Crystal record: Co8Ag (I4/mmm)

This crystal was built from Ni8Ag (I4/mmm; itself a constructed crystal) by replacing Ni by Co.

Structure relaxed by PBEsol in the program VASP. Also run on that structure: r2SCAN (VASP) and mBEEF (VASP). Relaxed separately: the machine-learned potential MACE-MPA-0.

Computing times, on virtual CPUs of a shared Intel Xeon server
Method | k-points | One run
PBEsol (VASP) | 9×9×9 | not given
r2SCAN (VASP) | 9×9×9 | not given
mBEEF (VASP) | 9×9×9 | not given
MACE-MPA-0 | n/a | under 1 s on 1 CPU
PBEsol+DMFT (w2dynamics) | 10×10×10 | 16 min on 8 CPUs
One run is the wall time to compute the 9-atom cell from scratch, at fixed geometry with those k-points, plus any analysis of its bands, orbitals and charges, which differs between methods. DMFT's k-points and times are for primitive cells, which can have fewer atoms, and one run covers its bands and all the iterations of its loop.

mBEEF is a meta-GGA that was fitted to molecules, solids and adsorption together. The density of states is a broadened average over interpolated bands, and can be 20% or more from the value at the Fermi level itself. The spins were started parallel, and another order may lie lower.

Formation energy (eV/atom): PBEsol gives 0.154, MACE-MPA-0 gives 0.162
Spin moment per atom (μB): PBEsol gives 1.42, r2SCAN gives 1.58, mBEEF gives 1.57
Volume per atom (Å³): PBEsol gives 11.08, MACE-MPA-0 gives 11.75
Bulk modulus (GPa): MACE-MPA-0 gives 169
Density of states at E_F (states/eV per atom): PBEsol gives 0.98, r2SCAN gives 0.66, mBEEF gives 0.76

It has no band gap in PBEsol, and the states at the Fermi level are mainly Co d. Dynamical mean-field theory (PBEsol+DMFT in w2dynamics; U = 7.3 eV and J = 0.88 eV on Co d) describes the paramagnet at 600 K. Such results depend on U and J. The paramagnet is a Fermi liquid. It has a mass enhancement of 2.4 and unscreened d moments of up to 0.9 μB.

At 0 K, MACE-MPA-0 finds no imaginary vibration in a supercell of 72 atoms. In PBEsol it is unstable against its elements.

{"space_group": "I4/mmm (No. 139)", "abc_angstrom": [7.515, 7.515, 3.532], "angles": [90, 90, 90], "sites": [["Co", "8h", 0.3223, 0.3223, 0], ["Co", "8i", 0, 0.3429, 0], ["Ag", "2a", 0, 0, 0]]}